Relaxed point defects in Cu2ZnSnTe2Se2 (P1)

Each is one defect in a periodic cell, named by the atoms that it adds and removes. Nearby atoms may have rearranged, and its site needn't be the most stable one. Unless it was free, the lattice is the bulk crystal's, which may come from another functional.

Sn in place of one Cu atom (Cu11Se12Sn7Te12Zn6, charge +2, atomic moments summing to 0.7 μB), loosely relaxed in r2SCAN+rVV10:
48
Lattice="2.9531 -8.8125 -5.8751 2.9565 8.8231 -5.8886 11.7538 0.0023 -0.0323" pbc="T T T"
Se 10.445 -1.404 -10.267
Se 16.304 -1.37 -10.277
Te 13.256 1.369 -10.319
Te 7.259 1.435 -10.224
Cu 5.704 -2.942 -8.861
Cu 11.622 -2.94 -8.868
Zn 8.945 -0.056 -8.918
Zn 14.934 -0.014 -8.753
Cu 5.762 2.948 -8.831
Sn 11.489 3.055 -8.816
Se 4.312 -4.292 -7.471
Te 7.376 -1.584 -7.505
Te 13.309 -1.628 -7.491
Te 7.438 4.277 -7.467
Se 10.257 -4.287 -7.447
Se 4.414 1.593 -7.393
Te 13.498 4.377 -7.272
Se 10.118 1.324 -7.208
Sn 5.81 -5.777 -6.007
Sn 11.858 -5.666 -5.963
Cu 8.917 -2.959 -6.013
Cu 14.718 -3.081 -5.94
Sn 5.926 0.127 -5.874
Cu 8.783 2.806 -5.88
Sn 5.924 5.988 -5.892
Sn 11.718 6.067 -5.855
Cu 2.977 8.699 -5.886
Cu 8.828 8.681 -5.917
Sn 11.877 0.001 -5.799
Cu 3.052 2.708 -5.787
Se 7.268 -4.044 -4.66
Se 13.394 -4.333 -4.373
Te 4.241 -1.48 -4.377
Te 10.142 4.344 -4.385
Te 10.174 -1.567 -4.294
Se 7.478 1.521 -4.342
Se 13.353 1.53 -4.349
Te 4.326 4.36 -4.312
Zn 11.999 -2.889 -2.993
Zn 6.044 2.933 -2.953
Zn 11.865 2.942 -3.011
Zn 5.915 -2.838 -2.93
Cu 2.792 0 -2.915
Cu 8.679 0 -2.946
Se 7.284 -1.347 -1.558
Te 4.491 1.338 -1.57
Te 10.362 1.334 -1.586
Se 1.44 -1.353 -1.489

Sn in place of one Zn atom (Cu32Se32Sn17Te32Zn15, charge +2), relaxed in r2SCAN+rVV10:
128
Lattice="11.7211 -0.0072 11.7152 0.0304 -11.7477 -11.7385 11.7561 11.7594 -0.0413" pbc="T T T"
Se 4.612 -7.345 -10.315
Te 1.363 -10.368 -10.178
Te 7.27 -4.465 -10.22
Se 10.426 -1.403 -10.249
Cu 5.763 -8.83 -8.804
Sn 3.08 -5.846 -8.787
Cu 11.623 -2.937 -8.843
Zn 8.994 0.019 -8.847
Te 7.434 -7.469 -7.454
Te 13.298 -1.598 -7.469
Se 4.376 -10.185 -7.393
Se 10.257 -4.293 -7.409
Te 7.444 -1.578 -7.43
Se 10.241 1.576 -7.402
Te 1.421 -7.556 -7.307
Se 4.47 -4.181 -7.298
Sn 5.913 -11.635 -5.859
Sn 11.779 -5.76 -5.894
Cu 8.851 -3.067 -5.889
Cu 2.924 -3.034 -5.852
Sn 11.788 0.114 -5.893
Cu 8.818 2.81 -5.896
Cu 14.744 2.779 -5.888
Sn 5.986 -5.805 -5.785
Se 7.481 -10.206 -4.362
Te 10.162 -7.411 -4.359
Se 13.353 -4.33 -4.396
Te 16.048 -1.532 -4.374
Se 7.473 1.534 -4.371
Se 13.346 1.547 -4.377
Te 4.284 -7.414 -4.311
Se 1.606 -4.33 -4.325
Se 7.514 -4.312 -4.332
Te 4.31 -1.534 -4.332
Te 10.172 -1.525 -4.344
Te 10.154 4.324 -4.337
Cu 14.543 -5.875 -3.001
Zn 11.921 -2.927 -2.98
Cu 8.67 0.007 -2.96
Cu 14.557 0.011 -2.986
Cu 20.42 0.004 -2.999
Zn 6.036 2.954 -2.965
Cu 14.549 5.888 -2.959
Zn 6.043 -8.823 -2.924
Cu 8.68 -5.884 -2.944
Zn 0.148 -2.912 -2.905
Zn 6.035 -2.929 -2.919
Zn 11.918 2.952 -2.94
Te 10.347 -10.424 -1.58
Se 13.162 -7.245 -1.589
Te 4.469 -4.529 -1.554
Te 10.35 -4.516 -1.576
Te 16.222 -4.547 -1.618
Se 19.043 -1.354 -1.573
Se 13.165 -1.341 -1.568
Te 4.484 1.315 -1.593
Te 10.339 1.347 -1.584
Te 16.223 1.345 -1.593
Te 10.343 7.223 -1.582
Se 7.297 -7.238 -1.526
Se 1.422 -1.35 -1.51
Se 7.304 -1.354 -1.533
Se 7.3 4.509 -1.546
Se 13.175 4.523 -1.545
Sn 14.631 -8.775 -0.106
Cu 11.709 -6.077 -0.077
Sn 20.574 -2.805 -0.058
Sn 14.769 -2.747 -0.103
Cu 17.63 5.743 -0.053
Sn 8.813 -8.719 -0.026
Sn 2.938 -2.817 0.01
Sn 8.812 -2.817 -0.005
Cu 5.88 -0.143 -0.016
Cu 11.757 -0.12 -0.04
Cu 17.639 -0.129 -0.046
Sn 8.834 3.067 -0.009
Sn 14.709 3.065 -0.031
Cu 11.757 5.75 -0.033
Cu 5.911 5.768 -0.047
Cu 11.745 11.615 -0.035
Te 12.98 -4.4 1.372
Se 10.367 -7.284 1.499
Te 7.201 -4.478 1.533
Se 4.522 -1.403 1.51
Se 10.393 -1.383 1.482
Se 16.279 -1.38 1.497
Te 7.22 1.401 1.517
Te 13.091 1.409 1.504
Te 18.968 1.407 1.499
Se 10.41 4.48 1.495
Se 16.276 4.484 1.476
Te 13.093 7.278 1.511
Cu 23.299 2.91 2.847
Zn 8.926 -5.877 2.923
Cu 11.575 -2.901 2.914
Cu 17.511 -2.91 2.871
Zn 3.093 -0.017 2.944
Zn 8.954 0.008 2.931
Zn 14.825 0.038 2.904
Cu 11.599 2.942 2.901
Cu 17.468 2.949 2.88
Zn 8.985 5.892 2.912
Zn 14.837 5.886 2.9
Cu 17.465 8.82 2.88
Se 10.204 -4.29 4.306
Te 7.382 -1.597 4.295
Te 13.268 -1.577 4.283
Se 10.227 1.577 4.321
Se 16.098 1.59 4.308
Te 13.273 4.279 4.277
Te 19.139 4.28 4.268
Se 16.098 7.456 4.304
Sn 17.616 0.129 5.826
Cu 8.807 2.79 5.838
Cu 14.674 2.802 5.826
Sn 17.621 6.005 5.827
Cu 14.685 8.679 5.82
Cu 20.549 8.69 5.798
Sn 11.659 -5.685 5.932
Sn 11.727 0.113 5.854
Se 13.32 1.525 7.344
Se 19.207 7.414 7.329
Te 10.131 -1.551 7.394
Te 16.017 4.335 7.367
Zn 11.859 2.921 8.75
Zn 17.772 8.826 8.742
Cu 14.506 -0.014 8.755
Cu 20.386 5.882 8.752

Zn in place of one Cu atom (Cu31Se32Sn16Te32Zn17, charge +1), relaxed in r2SCAN+rVV10:
128
Lattice="11.7211 -0.0072 11.7152 0.0304 -11.7477 -11.7385 11.7561 11.7594 -0.0413" pbc="T T T"
Se 4.51 -7.238 -10.262
Te 1.348 -10.35 -10.193
Te 7.245 -4.453 -10.217
Se 10.422 -1.393 -10.248
Zn 5.764 -8.792 -8.818
Zn 3.072 -5.836 -8.777
Cu 11.624 -2.925 -8.841
Zn 8.983 0.019 -8.828
Te 13.298 -1.585 -7.457
Se 4.351 -10.208 -7.373
Te 1.527 -7.462 -7.421
Te 7.466 -7.409 -7.373
Se 4.37 -4.275 -7.407
Se 10.252 -4.283 -7.407
Te 7.422 -1.582 -7.44
Se 10.246 1.589 -7.423
Sn 11.783 -5.748 -5.892
Cu 2.945 -3.063 -5.882
Cu 8.83 -3.059 -5.891
Sn 11.769 0.134 -5.9
Cu 8.832 2.815 -5.904
Cu 14.696 2.831 -5.914
Sn 5.945 -11.652 -5.841
Sn 5.847 -5.72 -5.838
Se 1.598 -4.334 -4.35
Se 7.475 -4.335 -4.37
Se 13.352 -4.328 -4.38
Te 16.041 -1.528 -4.37
Se 7.475 1.546 -4.379
Se 13.351 1.546 -4.392
Te 10.169 4.347 -4.358
Se 7.486 -10.205 -4.34
Te 4.282 -7.424 -4.316
Te 10.178 -7.401 -4.342
Te 4.293 -1.535 -4.341
Te 10.17 -1.526 -4.348
Cu 8.667 -5.869 -2.956
Cu 14.545 -5.869 -2.977
Zn 11.91 -2.923 -2.959
Cu 8.665 0.011 -2.966
Cu 14.545 0.012 -2.978
Cu 20.428 0 -2.984
Zn 6.037 2.955 -2.969
Zn 11.914 2.955 -2.968
Cu 14.539 5.886 -2.977
Zn 6.033 -8.806 -2.916
Zn 0.155 -2.931 -2.928
Zn 6.029 -2.927 -2.943
Te 10.342 -10.408 -1.571
Te 4.467 -4.536 -1.564
Te 10.342 -4.527 -1.581
Te 16.215 -4.525 -1.593
Se 13.172 -1.353 -1.554
Se 19.046 -1.356 -1.564
Te 4.471 1.336 -1.59
Te 10.34 1.346 -1.583
Te 16.217 1.349 -1.594
Se 7.288 4.532 -1.554
Se 13.168 4.521 -1.552
Te 10.345 7.222 -1.587
Se 7.298 -7.231 -1.527
Se 13.176 -7.233 -1.546
Se 1.414 -1.357 -1.523
Se 7.298 -1.359 -1.54
Sn 14.669 -8.74 -0.059
Sn 20.58 -2.812 -0.052
Cu 17.631 5.747 -0.052
Sn 8.818 -8.697 -0.007
Cu 11.748 -6.011 -0.033
Sn 2.935 -2.824 -0.01
Sn 8.818 -2.818 -0.01
Sn 14.698 -2.805 -0.026
Cu 5.854 -0.15 -0.038
Cu 11.758 -0.128 -0.034
Cu 17.63 -0.129 -0.046
Sn 8.852 3.112 -0.048
Sn 14.698 3.069 -0.03
Cu 5.892 5.762 -0.03
Cu 11.759 5.752 -0.034
Cu 11.745 11.614 -0.044
Se 10.391 -7.274 1.496
Te 7.215 -4.478 1.532
Te 13.083 -4.469 1.507
Se 4.515 -1.41 1.504
Se 10.395 -1.392 1.492
Se 16.271 -1.389 1.482
Te 7.264 1.375 1.47
Te 13.094 1.405 1.512
Te 18.966 1.406 1.496
Se 10.413 4.485 1.505
Se 16.276 4.482 1.475
Te 13.096 7.287 1.509
Zn 8.954 -5.873 2.927
Cu 11.587 -2.931 2.903
Cu 17.469 -2.92 2.888
Zn 3.056 -0.02 2.901
Zn 14.831 0.013 2.908
Cu 11.604 2.941 2.906
Cu 17.466 2.944 2.884
Cu 23.332 2.949 2.868
Zn 8.98 5.927 2.884
Zn 14.838 5.887 2.896
Cu 17.464 8.812 2.873
Zn 8.982 -0.012 2.955
Se 10.22 -4.301 4.328
Te 7.388 -1.611 4.291
Te 13.261 -1.593 4.284
Se 10.229 1.578 4.332
Se 16.094 1.582 4.311
Te 13.272 4.286 4.282
Te 19.143 4.282 4.262
Se 16.096 7.456 4.306
Sn 17.614 0.123 5.834
Cu 14.678 2.803 5.83
Sn 17.624 6 5.827
Cu 14.68 8.679 5.826
Cu 20.559 8.678 5.806
Sn 11.736 -5.752 5.863
Sn 11.748 0.111 5.861
Cu 8.827 2.777 5.873
Se 19.196 7.422 7.334
Te 10.134 -1.545 7.394
Se 13.319 1.54 7.357
Te 16.014 4.343 7.371
Cu 20.391 5.886 8.739
Cu 14.505 -0.01 8.757
Zn 11.879 2.938 8.785
Zn 17.759 8.822 8.763

Cu in place of one Zn atom (Cu33Se32Sn16Te32Zn15, charge -1), relaxed in r2SCAN+rVV10:
128
Lattice="11.7211 -0.0072 11.7152 0.0304 -11.7477 -11.7385 11.7561 11.7594 -0.0413" pbc="T T T"
Se 10.432 -1.379 -10.253
Te 1.377 -10.33 -10.205
Se 4.537 -7.242 -10.197
Te 7.232 -4.471 -10.213
Cu 5.74 -8.8 -8.843
Cu 3.124 -5.886 -8.816
Cu 11.624 -2.921 -8.844
Zn 8.986 0.016 -8.821
Te 1.595 -7.433 -7.48
Te 7.412 -1.592 -7.453
Te 13.299 -1.578 -7.461
Se 4.373 -10.161 -7.401
Te 7.408 -7.457 -7.436
Se 4.327 -4.329 -7.443
Se 10.248 -4.288 -7.42
Se 10.255 1.591 -7.426
Sn 5.89 -11.626 -5.879
Sn 5.866 -5.704 -5.912
Sn 11.774 -5.742 -5.89
Cu 2.976 -3.09 -5.9
Cu 8.825 -3.066 -5.9
Sn 11.774 0.136 -5.896
Cu 8.84 2.815 -5.903
Cu 14.687 2.829 -5.94
Se 7.469 -10.213 -4.364
Te 4.298 -7.405 -4.354
Se 1.589 -4.337 -4.365
Se 7.477 -4.338 -4.365
Se 13.352 -4.331 -4.377
Te 10.169 -1.532 -4.36
Te 16.048 -1.53 -4.368
Se 7.477 1.548 -4.377
Se 13.354 1.554 -4.395
Te 10.171 4.357 -4.358
Te 10.171 -7.411 -4.347
Te 4.289 -1.539 -4.345
Zn 6.026 -8.794 -2.952
Cu 8.676 -5.869 -2.954
Cu 14.548 -5.867 -2.959
Zn 6.038 -2.928 -2.954
Zn 11.91 -2.919 -2.954
Cu 8.671 0.009 -2.965
Cu 14.547 0.015 -2.984
Cu 20.424 0.012 -2.993
Zn 11.907 2.956 -2.973
Cu 14.548 5.884 -3.002
Zn 0.162 -2.933 -2.939
Zn 6.034 2.944 -2.942
Te 10.339 -10.4 -1.57
Te 4.464 -4.533 -1.57
Te 10.354 -4.534 -1.57
Te 16.216 -4.52 -1.574
Se 19.053 -1.355 -1.566
Se 13.174 -1.347 -1.56
Te 4.462 1.345 -1.569
Te 10.347 1.35 -1.58
Te 16.224 1.353 -1.602
Se 13.176 4.524 -1.564
Te 10.346 7.233 -1.588
Se 7.293 -7.234 -1.536
Se 13.181 -7.236 -1.53
Se 1.418 -1.36 -1.523
Se 7.296 -1.358 -1.539
Se 7.295 4.523 -1.542
Cu 17.632 5.751 -0.057
Sn 8.819 -8.684 0.002
Sn 14.744 -8.666 0.001
Cu 11.777 -5.987 -0.002
Sn 2.948 -2.816 -0.002
Sn 8.827 -2.815 -0.017
Sn 14.648 -2.843 0.003
Sn 20.573 -2.817 -0.035
Cu 5.876 -0.131 -0.021
Cu 11.753 -0.136 -0.032
Cu 17.622 -0.137 -0.048
Sn 8.816 3.062 -0.021
Sn 14.693 3.063 -0.036
Cu 5.862 5.719 -0.007
Cu 11.755 5.746 -0.042
Cu 11.764 11.635 -0.043
Se 10.408 -7.277 1.505
Te 7.222 -4.476 1.527
Se 4.519 -1.397 1.512
Se 10.402 -1.407 1.5
Se 16.265 -1.411 1.472
Te 7.22 1.397 1.527
Te 13.094 1.402 1.513
Te 18.967 1.4 1.492
Se 10.392 4.483 1.488
Se 16.273 4.481 1.474
Te 13.095 7.285 1.502
Te 13.139 -4.528 1.582
Zn 8.969 -5.868 2.926
Cu 11.607 -2.968 2.881
Cu 17.442 -2.953 2.909
Zn 3.074 0.022 2.93
Zn 8.962 0.004 2.916
Zn 14.839 -0.006 2.901
Cu 11.588 2.943 2.899
Cu 17.468 2.94 2.885
Cu 23.368 2.963 2.89
Zn 8.944 5.883 2.919
Zn 14.833 5.887 2.898
Cu 17.473 8.822 2.877
Se 10.225 -4.307 4.341
Te 7.392 -1.597 4.303
Te 13.264 -1.61 4.278
Se 10.214 1.58 4.328
Se 16.094 1.574 4.313
Te 13.263 4.286 4.284
Te 19.144 4.286 4.263
Se 16.097 7.458 4.306
Sn 11.77 -5.799 5.826
Sn 11.752 0.121 5.845
Sn 17.622 0.115 5.837
Cu 8.792 2.81 5.845
Cu 14.678 2.805 5.833
Sn 17.622 5.996 5.834
Cu 14.675 8.684 5.827
Cu 20.56 8.678 5.813
Se 19.192 7.421 7.343
Te 10.14 -1.535 7.394
Se 13.317 1.543 7.365
Te 16.015 4.34 7.379
Cu 20.39 5.883 8.749
Cu 14.513 -0.004 8.762
Zn 11.886 2.955 8.797
Zn 17.747 8.819 8.779
